Relaxed point defects in In2SnO5 (Pnma)

Each is one defect in a periodic cell, named by the atoms that it adds and removes. Nearby atoms may have rearranged, and its site needn't be the most stable one. Unless it was free, the lattice is the bulk crystal's, which may come from another functional.

O in place of one Sn atom (In32O81Sn15, charge +2, atomic moments summing to 1.7 μB), loosely relaxed in r2SCAN:
128
Lattice="7.239 -7.3509 0 7.239 7.3509 0 0 0 15.129" pbc="T T T"
O 8.236 -4.485 0.084
O 1 -0.982 0.073
O 8.311 -0.855 0.128
O 8.337 2.689 0.143
O 11.694 -0.904 0.514
O 11.571 2.746 0.563
O 3.973 -0.895 0.733
Sn 4.501 -2.735 1.021
Sn 11.756 -2.753 1.096
Sn 4.451 0.935 1.144
Sn 11.844 0.921 1.174
O 3.827 2.774 1.218
In 7.951 -6.438 1.414
In 7.93 -2.628 1.376
In 7.902 0.921 1.424
In 7.925 4.491 1.366
O 10.077 -2.454 2.304
O 10.079 4.447 2.273
O 2.682 0.824 2.444
O 10.163 0.927 2.355
O 5.81 -2.616 2.546
O 7.98 -4.43 2.737
O 5.766 0.897 2.652
O 13.208 0.956 2.725
O 5.76 4.505 2.663
O 7.89 6.26 2.713
O 7.927 -0.813 2.827
O 7.896 2.687 2.808
In 9.958 -4.396 3.334
In 2.594 -1.116 3.483
In 6.157 -4.365 3.744
In 9.856 -0.805 3.723
In 9.815 2.694 3.671
In 6.167 -0.853 3.945
In 6.132 2.677 3.946
In 6.201 6.236 3.889
O 4.217 -0.862 4.777
O 4.164 2.591 4.776
O 11.602 2.748 4.793
O 9.561 -2.657 4.948
O 11.691 -0.687 4.883
O 9.443 4.514 4.918
O 1.88 0.572 5.037
O 9.466 0.945 5.045
O 6.481 -2.654 5.192
O 6.479 0.912 5.326
O 6.363 4.434 5.269
O 6.675 -5.473 5.616
O 7.459 6.619 5.874
In 4.226 -2.698 6.142
O 1.226 0.266 6.121
In 11.46 -2.882 6.197
In 4.473 0.895 6.307
In 11.493 0.953 6.349
Sn 8.13 -2.842 6.387
Sn 8.09 4.659 6.409
O 7.407 -4.888 6.542
Sn 8.154 0.91 6.57
O 8.013 -0.987 7.057
O 7.994 2.801 7.066
O 4.874 -1.036 7.378
O 4.871 2.811 7.408
O 4.478 -4.373 7.497
O 9.689 -3.209 7.594
O 2.473 -2.381 7.582
O 11.666 -1.238 7.564
O 2.954 0.896 7.758
O 9.867 0.917 7.785
O 13.179 0.846 7.938
O 6.856 -2.935 8.114
O 6.844 4.759 8.084
O 6.769 0.902 8.244
Sn 6.465 -1.024 8.63
Sn 6.473 2.83 8.645
Sn 6.225 -4.703 8.683
Sn 13.395 -0.902 8.754
In 10.102 -0.984 9.014
In 3.057 -0.841 8.961
In 3.028 2.629 8.975
In 10.133 2.803 9.007
O 7.925 -4.802 9.81
O 7.895 6.562 9.834
O 8.08 -1.001 9.911
O 8.088 2.837 9.913
O 5.104 -0.944 10.135
O 4.948 -4.585 10.203
O 5.121 2.774 10.161
O 10.159 -2.877 10.31
O 2.93 -2.671 10.303
O 12.149 -0.966 10.269
O 2.952 0.906 10.436
O 10.165 0.914 10.404
In 8.267 -2.847 11.168
In 1.007 0.887 11.21
In 8.31 0.911 11.24
In 8.293 4.672 11.218
In 4.654 -2.728 11.497
In 4.705 0.914 11.499
In 4.657 4.541 11.52
In 11.881 0.916 11.561
O 6.556 -2.773 12.326
O 6.531 -6.457 12.419
O 6.591 0.917 12.369
O 6.571 4.61 12.382
O 8.613 -4.608 12.469
O 1.453 -0.902 12.486
O 8.653 2.762 12.549
O 8.652 -0.964 12.552
O 11.663 -0.971 12.83
O 4.437 -0.878 12.842
O 11.67 2.774 12.813
O 4.402 2.739 12.854
In 6.593 -0.903 13.706
In 6.625 2.736 13.716
In 6.515 -4.578 13.769
In 6.5 6.422 13.805
Sn 9.885 -4.57 13.985
Sn 2.72 -0.888 14.035
Sn 10.006 -0.928 14.038
Sn 10.008 2.73 14.038
O 3.108 -2.756 14.477
O 10.408 0.899 14.539
O 10.393 -2.783 14.57
O 3.038 0.984 14.602
O 6.202 -2.634 14.981
O 6.129 0.969 15.05
O 6.304 -6.396 15.083
O 6.201 4.412 15.053

O in place of one Sn atom (In32O81Sn15, charge -2), loosely relaxed in r2SCAN:
128
Lattice="7.239 -7.3509 0 7.239 7.3509 0 0 0 15.129" pbc="T T T"
O 8.29 -4.614 0.115
O 8.266 -0.964 0.087
O 1.049 -0.914 0.08
O 8.282 2.818 0.096
O 4.292 -0.923 0.499
O 11.363 -0.921 0.627
O 4.234 2.759 0.553
O 11.346 2.764 0.624
Sn 4.505 -2.752 1.104
Sn 11.744 -2.758 1.122
Sn 4.508 0.914 1.087
Sn 11.709 0.923 1.104
In 7.909 -6.436 1.385
In 7.895 -2.807 1.4
In 7.953 0.923 1.356
In 7.889 4.646 1.4
O 2.792 0.899 2.199
O 10.037 -2.803 2.296
O 2.796 -2.699 2.276
O 10.024 0.923 2.331
O 5.84 -2.785 2.595
O 5.801 0.918 2.616
O 13.036 0.923 2.581
O 5.844 4.615 2.613
O 7.892 -0.923 2.748
O 7.895 -4.637 2.779
O 7.896 2.759 2.758
O 7.89 6.478 2.767
In 9.765 -0.97 3.628
In 9.772 2.821 3.638
In 9.798 -4.653 3.685
In 2.56 -0.86 3.677
In 6.184 -0.959 3.915
In 6.199 2.787 3.941
In 6.172 -4.698 3.984
In 13.429 -0.811 3.999
O 4.342 -1.111 4.8
O 11.463 -0.997 4.776
O 2.528 0.928 4.842
O 4.355 2.919 4.817
O 11.457 2.873 4.798
O 9.356 -2.813 4.897
O 9.419 0.909 4.949
O 9.297 4.674 4.868
O 6.478 -2.891 5.227
O 6.407 0.895 5.237
O 13.444 0.928 5.247
O 6.447 4.733 5.271
In 4.222 0.893 6.082
In 11.48 0.911 6.101
In 11.601 -2.703 6.181
In 4.46 -2.783 6.266
Sn 8.119 -2.854 6.447
Sn 8.099 0.897 6.469
Sn 8.134 4.661 6.456
O 7.699 2.786 6.826
O 7.709 -0.988 6.892
O 1.087 0.538 6.937
O 7.77 6.59 7.145
O 8.066 -4.578 7.365
O 4.606 -0.778 7.468
O 11.978 -0.779 7.469
O 4.51 2.636 7.535
O 11.956 2.558 7.455
O 9.917 -2.609 7.594
O 2.378 0.627 7.641
O 9.88 4.557 7.628
O 9.773 0.901 7.677
O 6.278 -2.772 7.971
O 6.585 4.631 8.021
O 6.806 0.922 8.224
Sn 6.351 -0.929 8.622
Sn 6.347 2.766 8.617
Sn 6.414 -4.625 8.651
Sn 13.594 -0.891 8.737
In 9.899 -4.545 8.785
In 2.986 -1.009 9.03
In 10.234 -0.929 8.957
In 10.249 2.734 8.955
O 6.496 -6.428 9.459
O 8.044 -0.982 9.829
O 8.116 2.787 9.793
O 8.099 6.246 9.856
O 8.001 -4.397 9.969
O 4.985 -4.417 10.132
O 12.215 -1.121 10.182
O 5.043 -0.899 10.154
O 2.92 0.989 10.227
O 10.195 -2.839 10.307
O 10.238 0.889 10.316
O 5.262 2.759 10.27
O 2.963 -2.748 10.375
In 0.989 0.924 11.069
In 8.301 0.92 11.138
In 8.301 4.548 11.207
In 8.342 -2.718 11.257
In 12.054 0.93 11.329
In 4.687 0.957 11.422
In 4.705 -2.749 11.507
In 4.683 4.531 11.489
O 6.59 0.896 12.329
O 6.604 -6.436 12.375
O 6.588 -2.712 12.39
O 6.589 4.579 12.39
O 8.645 -4.597 12.528
O 1.416 -0.899 12.468
O 8.706 -0.888 12.471
O 8.674 2.719 12.482
O 4.427 -0.874 12.755
O 11.696 -0.895 12.808
O 4.429 2.729 12.797
O 11.697 2.713 12.8
In 6.582 -4.608 13.731
In 6.566 2.765 13.743
In 6.557 6.441 13.725
In 6.54 -0.914 13.752
Sn 2.735 -0.909 13.968
Sn 10.001 -0.919 13.998
Sn 2.739 2.747 14.013
Sn 9.995 2.756 13.995
O 3.135 -2.745 14.418
O 10.342 -2.763 14.468
O 3.101 0.913 14.492
O 10.206 0.919 14.583
O 6.206 -2.811 15.011
O 6.25 0.94 15.005
O 13.418 0.92 15.013
O 6.196 4.63 15.021

O in place of one Sn atom (In32O81Sn15, charge +3, atomic moments summing to 0.8 μB), loosely relaxed in r2SCAN:
128
Lattice="7.239 -7.3509 0 7.239 7.3509 0 0 0 15.129" pbc="T T T"
O 8.245 -4.473 0.064
O 0.998 -0.972 0.061
O 8.311 -0.853 0.12
O 8.343 2.693 0.142
O 11.729 -0.902 0.489
O 11.548 2.756 0.57
O 3.959 -0.887 0.741
Sn 4.499 -2.724 1.019
Sn 11.76 -2.745 1.109
Sn 4.452 0.939 1.149
Sn 11.837 0.925 1.171
O 3.838 2.781 1.287
In 7.945 -6.426 1.427
In 7.937 -2.623 1.375
In 7.909 0.924 1.421
In 7.934 4.504 1.362
O 10.072 -2.431 2.292
O 10.158 0.933 2.349
O 10.073 4.465 2.273
O 2.679 0.826 2.461
O 5.801 -2.605 2.555
O 7.976 -4.428 2.728
O 5.766 0.898 2.659
O 13.188 0.967 2.734
O 5.739 4.517 2.698
O 7.872 6.273 2.717
O 7.939 -0.807 2.824
O 7.897 2.706 2.798
In 9.961 -4.383 3.326
In 2.583 -1.103 3.475
In 6.148 -4.364 3.732
In 9.866 -0.794 3.729
In 9.808 2.709 3.66
In 6.174 -0.862 3.917
In 6.137 2.692 3.924
In 6.195 6.249 3.905
O 4.214 -0.843 4.778
O 4.171 2.576 4.783
O 11.583 2.796 4.789
O 9.554 -2.658 4.931
O 11.695 -0.673 4.905
O 9.412 4.549 4.914
O 1.759 0.6 5.012
O 9.492 0.964 5.047
O 6.455 -2.648 5.203
O 6.526 0.902 5.3
O 6.336 4.43 5.304
O 6.624 -5.5 5.582
O 7.437 6.661 5.986
In 4.211 -2.679 6.146
In 11.431 -2.928 6.212
O 1.278 0.215 6.161
In 4.53 0.875 6.201
In 11.512 1.01 6.313
Sn 8.113 -2.86 6.365
Sn 8.072 4.638 6.418
O 7.408 -4.951 6.51
Sn 8.178 0.894 6.563
O 8.053 -1.008 7.07
O 7.995 2.783 7.074
O 4.822 -0.952 7.41
O 4.471 -4.355 7.501
O 9.671 -3.342 7.511
O 4.801 2.659 7.458
O 2.463 -2.36 7.57
O 11.646 -1.321 7.611
O 2.855 0.904 7.659
O 9.896 0.918 7.787
O 13.132 0.839 7.936
O 6.82 -2.934 8.071
O 6.806 4.707 8.084
O 6.802 0.879 8.235
Sn 6.47 -1.032 8.631
Sn 6.225 -4.709 8.673
Sn 13.395 -0.921 8.73
Sn 6.468 2.788 8.657
In 3.057 -0.922 9.014
In 3.001 2.713 9.045
In 10.141 2.76 9.033
In 10.127 -0.906 9.063
O 7.959 -4.8 9.767
O 7.941 6.558 9.768
O 8.068 -0.992 9.922
O 8.071 2.81 9.93
O 5.088 -0.98 10.127
O 4.969 -4.61 10.205
O 5.095 2.794 10.159
O 10.167 -2.823 10.304
O 2.933 -2.725 10.318
O 12.195 -0.933 10.282
O 2.987 0.898 10.319
O 10.172 0.909 10.42
In 8.276 -2.809 11.19
In 1.021 0.877 11.186
In 8.294 4.652 11.233
In 8.313 0.914 11.266
In 4.662 -2.749 11.524
In 4.7 0.916 11.503
In 4.676 4.568 11.534
In 11.908 0.915 11.576
O 6.568 -2.779 12.347
O 6.563 -6.459 12.429
O 8.663 -4.615 12.412
O 1.514 -0.883 12.434
O 6.585 0.915 12.375
O 6.585 4.626 12.407
O 8.664 -0.966 12.552
O 8.66 2.761 12.552
O 11.661 -0.967 12.825
O 4.441 -0.868 12.833
O 4.41 2.742 12.838
O 11.677 2.769 12.815
In 6.59 -0.899 13.72
In 6.632 2.736 13.728
In 6.52 -4.579 13.778
In 6.474 6.436 13.841
Sn 9.887 -4.567 13.963
Sn 2.722 -0.872 14.032
Sn 10.012 -0.93 14.047
Sn 10.013 2.732 14.047
O 3.122 -2.744 14.454
O 10.42 0.898 14.53
O 10.422 -2.79 14.562
O 3.055 1.001 14.613
O 6.204 -2.634 14.994
O 6.302 -6.373 15.095
O 6.136 0.974 15.06
O 6.208 4.405 15.076

O in place of one Sn atom (In32O81Sn15, charge +1, atomic moments summing to 0.9 μB), loosely relaxed in r2SCAN:
128
Lattice="7.239 -7.3509 0 7.239 7.3509 0 0 0 15.129" pbc="T T T"
O 8.246 -4.512 0.084
O 1.009 -0.95 0.052
O 8.301 -0.874 0.127
O 8.33 2.704 0.13
O 11.643 -0.899 0.542
O 11.519 2.749 0.594
O 4.024 -0.895 0.698
Sn 4.491 -2.737 1.06
Sn 11.743 -2.746 1.12
Sn 4.459 0.936 1.137
O 3.837 2.773 1.122
Sn 11.81 0.924 1.198
In 7.918 -6.435 1.421
In 7.91 -2.645 1.395
In 7.902 0.918 1.423
In 7.923 4.519 1.357
O 2.805 -2.846 2.275
O 10.052 -2.497 2.327
O 10.109 0.92 2.345
O 2.685 0.839 2.407
O 5.798 -2.641 2.58
O 7.946 -4.454 2.728
O 5.76 0.902 2.655
O 13.158 0.949 2.74
O 5.723 4.524 2.698
O 7.848 6.278 2.682
O 7.908 -0.83 2.822
O 7.861 2.711 2.781
In 9.903 -4.427 3.392
In 2.54 -1.056 3.52
In 9.832 -0.819 3.74
In 9.762 2.723 3.654
In 6.16 -4.397 3.83
In 6.21 6.265 3.934
In 6.155 -0.86 3.959
In 6.118 2.688 3.957
O 4.195 -0.832 4.784
O 1.607 0.644 4.847
O 4.152 2.574 4.784
O 11.512 2.825 4.756
O 11.667 -0.688 4.902
O 9.38 4.578 4.898
O 9.519 -2.701 4.961
O 9.431 0.951 4.99
O 6.454 -2.649 5.221
O 6.481 0.91 5.322
O 6.344 4.438 5.284
O 6.526 -5.507 5.632
O 7.416 6.663 5.996
In 4.209 -2.677 6.12
O 1.307 0.222 6.081
In 11.441 -2.895 6.195
In 4.493 0.893 6.318
In 11.572 1.034 6.299
Sn 8.093 -2.923 6.419
Sn 8.076 4.68 6.417
Sn 8.178 0.895 6.545
O 7.421 -4.973 6.602
O 8.034 -1.012 7.028
O 8.008 2.797 7.035
O 4.889 -1.042 7.383
O 4.893 2.813 7.404
O 4.495 -4.336 7.489
O 9.691 -3.213 7.613
O 2.479 -2.393 7.582
O 11.696 -1.304 7.59
O 9.917 0.909 7.732
O 3.004 0.901 7.783
O 13.067 0.833 8.034
O 6.887 4.739 8.123
O 6.889 -2.913 8.178
O 6.795 0.897 8.217
Sn 6.277 -4.711 8.631
Sn 6.487 -1.014 8.626
Sn 6.495 2.816 8.634
Sn 13.411 -0.922 8.756
In 10.116 -0.993 8.981
In 3.083 -0.847 8.952
In 3.056 2.628 8.983
In 10.165 2.801 8.981
O 7.96 -4.812 9.804
O 7.919 6.573 9.823
O 8.111 -0.981 9.905
O 8.116 2.816 9.899
O 5.136 -0.936 10.139
O 5.004 -4.58 10.183
O 5.15 2.764 10.161
O 10.182 -2.883 10.318
O 2.956 -2.676 10.294
O 12.179 -0.984 10.286
O 2.979 0.897 10.449
O 10.193 0.918 10.381
In 8.284 -2.857 11.151
In 1.029 0.891 11.208
In 8.34 0.91 11.239
In 8.313 4.668 11.201
In 4.695 -2.747 11.47
In 4.732 0.912 11.506
In 11.916 0.922 11.526
In 4.677 4.547 11.525
O 6.587 -2.776 12.333
O 6.553 -6.453 12.422
O 6.616 0.918 12.377
O 6.598 4.608 12.383
O 8.643 -4.607 12.475
O 8.666 -0.961 12.546
O 1.472 -0.91 12.469
O 8.673 2.769 12.535
O 11.68 -0.957 12.842
O 4.462 -0.904 12.83
O 11.686 2.773 12.813
O 4.43 2.754 12.861
In 6.599 -0.917 13.716
In 6.633 2.746 13.722
In 6.534 -4.582 13.767
In 6.506 6.43 13.802
Sn 9.912 -4.572 14.003
Sn 2.74 -0.894 14.019
Sn 10.009 -0.922 14.038
Sn 10.015 2.736 14.033
O 3.095 -2.755 14.494
O 10.383 0.906 14.546
O 10.389 -2.772 14.564
O 3.087 0.97 14.553
O 6.196 -2.664 14.998
O 6.146 0.972 15.05
O 13.508 0.959 15.093
O 6.197 4.446 15.064

O in place of one Sn atom (In32O81Sn15, charge -1, atomic moments summing to 0.9 μB), loosely relaxed in r2SCAN:
128
Lattice="7.239 -7.3509 0 7.239 7.3509 0 0 0 15.129" pbc="T T T"
O 8.278 -4.604 0.128
O 8.265 -0.955 0.091
O 1.035 -0.928 0.081
O 8.28 2.815 0.089
O 4.235 -0.918 0.55
O 11.359 -0.92 0.628
O 4.184 2.755 0.604
O 11.35 2.764 0.614
Sn 4.505 -2.755 1.094
Sn 11.739 -2.754 1.118
Sn 4.508 0.914 1.113
Sn 11.709 0.925 1.097
In 7.949 0.923 1.348
In 7.9 -6.44 1.386
In 7.887 -2.793 1.39
In 7.878 4.629 1.387
O 10.029 -2.782 2.305
O 2.791 -2.727 2.271
O 2.821 0.903 2.32
O 10.024 0.927 2.329
O 5.828 -2.791 2.602
O 5.821 0.906 2.619
O 13.033 0.92 2.579
O 5.831 4.61 2.621
O 7.892 -4.639 2.785
O 7.894 -0.934 2.754
O 7.892 2.755 2.751
O 7.888 6.475 2.764
In 2.562 -0.94 3.641
In 9.766 -0.947 3.624
In 9.768 2.801 3.634
In 9.783 -4.598 3.656
In 6.183 -0.97 3.908
In 6.195 2.779 3.928
In 6.157 -4.698 3.975
In 13.421 -0.824 3.993
O 4.327 -1.065 4.797
O 11.459 -1.002 4.779
O 4.323 2.815 4.789
O 11.449 2.883 4.808
O 9.392 -2.828 4.944
O 2.437 0.888 4.915
O 9.273 4.666 4.858
O 9.422 0.908 4.954
O 6.481 -2.89 5.229
O 6.415 0.885 5.238
O 13.445 0.926 5.235
O 6.413 4.696 5.28
In 4.309 0.887 6.097
In 11.49 0.912 6.109
In 11.553 -2.72 6.156
In 4.468 -2.792 6.273
Sn 8.11 -2.872 6.474
Sn 8.108 0.888 6.476
Sn 8.126 4.646 6.455
O 1.249 0.5 6.723
O 7.699 2.773 6.83
O 7.714 -0.993 6.899
O 7.781 6.65 7.02
O 8.071 -4.615 7.376
O 4.722 -4.79 7.467
O 4.612 -0.792 7.466
O 11.99 -0.791 7.467
O 4.519 2.668 7.507
O 9.905 -2.605 7.623
O 2.385 0.601 7.583
O 9.878 4.559 7.616
O 9.78 0.896 7.685
O 6.3 -2.77 7.971
O 6.671 4.657 8.033
O 6.761 0.926 8.199
Sn 6.36 -0.927 8.637
Sn 6.357 2.783 8.613
Sn 6.42 -4.615 8.672
Sn 13.603 -0.875 8.73
In 9.933 -4.489 8.837
In 2.998 -1.036 9.033
In 10.241 -0.918 8.972
In 10.254 2.726 8.963
O 6.555 -6.421 9.441
O 8.042 -0.964 9.838
O 8.105 2.781 9.795
O 8.126 6.247 9.82
O 8.012 -4.364 9.978
O 4.997 -4.425 10.147
O 12.239 -1.105 10.184
O 5.031 -0.904 10.153
O 2.918 0.998 10.164
O 5.213 2.784 10.232
O 10.195 -2.8 10.335
O 10.242 0.893 10.322
O 2.967 -2.767 10.371
In 0.997 0.934 11.065
In 8.305 0.927 11.148
In 8.303 4.555 11.202
In 8.335 -2.7 11.277
In 12.049 0.932 11.354
In 4.68 0.967 11.407
In 4.698 -2.752 11.524
In 4.686 4.547 11.505
O 6.583 0.913 12.316
O 6.61 -6.437 12.372
O 6.58 -2.704 12.402
O 6.593 4.581 12.388
O 8.647 -4.6 12.531
O 1.429 -0.888 12.452
O 8.694 -0.876 12.484
O 8.676 2.726 12.479
O 11.694 -0.892 12.812
O 4.419 -0.845 12.762
O 4.421 2.715 12.8
O 11.7 2.712 12.804
In 6.579 -4.606 13.735
In 6.545 -0.898 13.744
In 6.571 2.76 13.732
In 6.553 6.443 13.725
Sn 2.729 -0.9 13.972
Sn 9.999 -0.918 14.004
Sn 2.733 2.743 14.023
Sn 9.995 2.759 13.994
O 3.149 -2.739 14.401
O 10.348 -2.765 14.461
O 3.043 0.913 14.568
O 10.208 0.922 14.58
O 6.201 -2.788 15.012
O 6.228 0.941 15.005
O 13.42 0.919 15.011
O 6.182 4.612 15.017

O in place of one In atom (In31O81Sn16, charge +1, atomic moments summing to 1.7 μB), loosely relaxed in r2SCAN:
128
Lattice="7.239 -7.3509 0 7.239 7.3509 0 0 0 15.129" pbc="T T T"
O 8.174 -4.558 0.003
O 8.319 -0.817 0.085
O 8.278 2.714 0.086
O 1.07 -1.068 0.244
O 4.754 -4.628 0.495
O 11.317 -0.949 0.627
O 4.051 2.729 0.621
O 4.108 -0.946 0.666
Sn 4.55 -2.784 1.136
Sn 4.471 0.892 1.13
Sn 11.786 0.882 1.092
Sn 4.502 4.57 1.075
In 8.027 -6.518 1.37
In 7.945 -2.712 1.36
In 7.887 0.934 1.376
In 7.933 4.531 1.428
O 2.89 -2.887 2.333
O 10.044 -2.752 2.283
O 10.111 0.982 2.282
O 2.838 0.896 2.399
O 5.933 -2.774 2.589
O 5.858 0.928 2.556
O 13.158 0.853 2.571
O 5.859 4.613 2.554
O 7.975 -4.648 2.708
O 7.938 -0.88 2.742
O 7.918 2.75 2.767
O 8.002 6.385 2.848
In 9.836 -0.906 3.58
In 9.825 2.727 3.645
In 9.818 -4.585 3.66
In 2.62 -0.968 3.695
In 6.266 -4.629 3.894
In 6.213 -0.928 3.898
In 13.498 -0.899 3.936
In 6.181 2.772 3.898
O 4.355 -1.025 4.746
O 11.571 -0.851 4.746
O 4.319 2.857 4.738
O 11.602 2.684 4.766
O 9.444 -2.674 4.926
O 9.448 0.911 4.916
O 9.462 4.503 4.972
O 2.4 0.922 5.108
O 6.413 0.932 5.148
O 6.478 -2.834 5.203
O 6.463 4.669 5.225
O 6.604 -6.423 5.28
In 4.336 -2.869 6.144
In 11.553 -2.628 6.112
In 11.606 0.928 6.144
In 4.367 0.947 6.261
Sn 8.104 -2.649 6.435
Sn 8.101 0.933 6.377
Sn 8.103 4.517 6.466
Sn 1.016 0.937 6.565
O 7.543 -0.836 6.903
O 7.562 2.698 6.925
O 8.104 -4.508 7.034
O 8.112 6.385 7.058
O 4.44 -1.067 7.353
O 12.06 -0.771 7.446
O 4.484 2.979 7.359
O 4.768 -4.73 7.467
O 9.811 -2.407 7.61
O 9.773 0.923 7.638
O 9.806 4.304 7.644
O 6.071 0.945 7.931
O 6.478 -2.727 8.036
O 2.663 0.957 7.957
O 6.572 4.602 8.12
O 6.987 -6.403 8.268
Sn 6.123 -0.884 8.595
Sn 6.148 2.762 8.642
Sn 6.472 -4.571 8.694
In 10.028 -4.325 8.738
Sn 6.518 6.459 8.73
In 2.779 -1.131 8.783
In 10.382 -0.775 8.923
In 10.296 2.654 8.943
O 8.152 -4.099 9.718
O 7.742 -0.748 9.84
O 7.799 2.643 9.849
O 8.182 6.149 9.838
O 4.692 -0.796 10.089
O 4.654 2.62 10.082
O 5.21 -4.676 10.229
O 12.417 -0.805 10.206
O 2.98 -3.005 10.319
O 10.2 -2.47 10.309
O 10.225 0.931 10.349
In 8.226 -2.47 11.064
In 8.247 0.941 11.13
In 8.263 4.465 11.138
O 8.736 -5.677 11.426
In 4.653 -2.758 11.492
In 4.607 0.899 11.478
In 12.042 0.921 11.524
In 4.566 4.591 11.53
O 2.363 0.763 11.722
O 6.453 4.384 12.233
O 8.739 -4.532 12.341
O 6.569 -2.698 12.331
O 6.507 0.885 12.318
O 8.677 -0.827 12.482
O 8.599 2.667 12.47
O 8.553 5.873 12.747
O 6.589 -6.352 12.756
O 4.357 -0.937 12.813
O 11.707 -0.923 12.81
O 4.336 2.662 12.811
O 11.627 2.791 12.764
In 6.566 -0.864 13.712
In 6.515 2.697 13.689
In 6.646 6.237 13.717
In 6.338 -4.494 13.925
Sn 9.919 2.747 13.932
Sn 10.001 -0.875 14.007
Sn 2.717 -1.03 14.073
Sn 2.72 2.691 14.071
O 10.261 -2.77 14.393
O 10.451 0.978 14.501
O 3.18 -2.872 14.62
O 2.817 0.844 14.659
O 6.247 -2.568 15.012
O 13.514 0.656 15.007
O 6.122 0.931 14.976
O 6.158 4.494 14.959

O in place of one In atom (In31O81Sn16, charge +3, atomic moments summing to 1.7 μB), loosely relaxed in r2SCAN:
128
Lattice="7.239 -7.3509 0 7.239 7.3509 0 0 0 15.129" pbc="T T T"
O 8.398 -0.753 0.108
O 8.384 2.645 0.071
O 8.054 -4.471 0.186
O 8.135 6.296 0.239
O 4.906 -4.594 0.444
O 11.829 -0.873 0.466
O 3.928 -0.88 0.74
O 3.893 2.742 0.702
Sn 11.742 -2.767 1.065
Sn 4.503 -2.744 1.117
Sn 4.434 0.94 1.15
Sn 11.743 0.967 1.125
In 8.118 -6.418 1.404
In 7.925 -2.657 1.447
In 7.876 0.923 1.391
In 7.958 4.493 1.439
O 10.088 -2.598 2.272
O 10.144 0.964 2.323
O 10.097 4.411 2.323
O 13.286 0.902 2.409
O 2.82 0.914 2.46
O 5.888 4.585 2.53
O 5.822 -2.748 2.641
O 5.815 0.9 2.589
O 7.989 -4.519 2.816
O 7.911 -0.878 2.778
O 7.919 2.681 2.763
O 8.005 6.386 2.842
In 9.862 -4.559 3.634
In 9.837 -0.88 3.613
In 2.596 -0.962 3.685
In 9.786 2.702 3.697
In 6.233 -4.603 3.901
In 6.162 -0.946 3.907
In 13.489 -0.913 3.868
In 6.18 2.732 3.871
O 11.614 -0.853 4.728
O 4.34 2.818 4.735
O 4.287 -0.972 4.819
O 11.56 2.666 4.815
O 9.533 -2.696 4.871
O 9.458 4.512 4.931
O 9.371 0.826 4.965
O 2.291 1.032 5.115
O 6.389 0.829 5.221
O 6.464 4.589 5.152
O 6.526 -6.349 5.264
O 6.476 -2.833 5.266
In 4.249 -2.849 6.125
In 11.694 -2.699 6.147
In 11.558 0.888 6.145
In 4.307 0.883 6.176
Sn 8.243 -2.753 6.323
Sn 8.079 4.531 6.4
Sn 8.012 0.77 6.475
Sn 8.148 -6.366 6.568
O 7.786 2.665 6.939
O 7.904 6.412 6.914
O 7.606 -1.108 7.123
O 7.805 -4.425 7.248
O 4.628 2.742 7.313
O 11.986 -0.802 7.431
O 4.638 -1.171 7.451
O 4.658 -4.635 7.558
O 9.927 -2.659 7.565
O 9.747 0.815 7.622
O 9.765 4.438 7.588
O 2.633 0.901 7.827
O 6.459 4.552 7.945
O 6.448 0.858 8.023
O 6.899 -6.449 8.271
Sn 6.289 2.712 8.597
Sn 6.304 -4.651 8.74
Sn 6.471 6.384 8.661
In 2.848 -1.116 8.82
Sn 6.217 -0.939 8.765
In 9.985 2.647 8.81
In 3.026 2.88 8.769
In 10.275 -0.866 8.927
O 6.423 -2.799 9.445
O 8.159 6.032 9.723
O 7.94 2.698 9.814
O 8.323 -4.675 9.92
O 7.96 -0.707 9.875
O 4.659 -0.633 10.101
O 4.835 2.661 10.053
O 3.044 -3.033 10.211
O 10.101 -2.636 10.244
O 12.366 -1.002 10.159
O 10.262 0.95 10.276
O 5.525 -4.974 10.505
O 2.437 1.047 10.556
O 8.485 -5.793 10.761
In 4.774 -2.879 11.248
In 8.222 -2.445 11.205
In 8.32 0.967 11.164
In 8.335 4.488 11.156
In 4.554 4.484 11.437
In 11.995 0.756 11.482
In 4.525 0.932 11.564
O 6.452 4.264 12.205
O 6.419 -2.324 12.311
O 6.515 0.969 12.294
O 8.767 -0.725 12.507
O 8.69 2.702 12.46
O 8.423 -3.979 12.68
O 4.116 2.684 12.74
O 8.489 5.953 12.702
O 4.468 -4.447 12.765
O 11.766 -0.968 12.751
O 4.239 -0.713 12.902
O 6.518 -6.098 13.107
In 6.492 -0.704 13.731
In 6.63 2.627 13.684
In 6.594 5.866 13.714
In 6.494 -3.999 13.78
Sn 10.029 2.779 13.915
Sn 10.06 -0.849 14.018
Sn 9.771 -4.528 14.052
Sn 2.617 -0.945 14.094
O 13.665 0.595 14.272
O 10.393 -2.697 14.514
O 10.597 0.993 14.474
O 3.118 -2.808 14.641
O 2.521 0.946 14.679
O 6.095 0.979 15.022
O 6.182 4.252 14.995
O 6.212 -2.331 15.096
